Relaxed point defects in Hf3ZrC2 (R-3m)

Each is one defect in a periodic cell, named by the atoms that it adds and removes. Nearby atoms may have rearranged, and its site needn't be the most stable one. Unless it was free, the lattice is the bulk crystal's, which may come from another functional.

H in place of one C atom (C15HHf24Zr8), relaxed in r2SCAN:
48
Lattice="0 7.6133 5.2797 6.5933 -3.8066 5.2797 6.5933 3.8066 -5.2797" pbc="T T T"
Hf 1.637 0.961 -1.28
Hf 4.956 0.961 -1.28
Zr 6.582 3.797 -1.295
Hf 9.89 3.793 -1.262
Hf 8.243 0.954 -1.231
Hf 11.537 0.954 -1.231
Hf 3.297 3.767 -1.225
Hf 4.96 6.666 -1.225
Hf 8.235 6.686 -1.23
Hf 6.613 9.516 -1.223
H 3.297 0 0
C 6.602 0 0
C 9.89 0 0
C 13.177 0 0
C 4.946 2.854 -0.005
C 8.244 2.856 -0.001
C 3.297 5.71 0.001
C 6.593 5.71 0
C 4.943 8.564 0.001
C 8.241 8.566 0.005
Hf 6.574 1.904 1.223
Hf 4.952 4.734 1.23
Hf 8.227 4.754 1.225
Zr 3.297 1.906 1.34
Zr 9.89 1.9 1.29
Zr 6.605 7.623 1.295
Zr 3.297 5.708 3.939
Zr 6.605 -0.01 3.985
Hf 4.952 2.879 4.049
Zr 9.89 5.713 3.99
Hf 8.227 2.859 4.055
Hf 6.574 5.709 4.057
C 4.943 -0.95 5.279
C 8.241 -0.953 5.275
C 3.297 1.903 5.279
C 6.593 1.903 5.28
C 4.946 4.759 5.285
C 8.244 4.757 5.281
Hf 6.613 -1.902 6.503
Hf 4.96 0.948 6.504
Hf 8.235 0.927 6.51
Hf 3.297 3.846 6.504
Hf 9.89 3.82 6.542
Hf 8.243 6.66 6.51
Hf 11.537 6.66 6.51
Zr 6.582 3.816 6.574
Hf 1.637 6.653 6.559
Hf 4.956 6.653 6.559
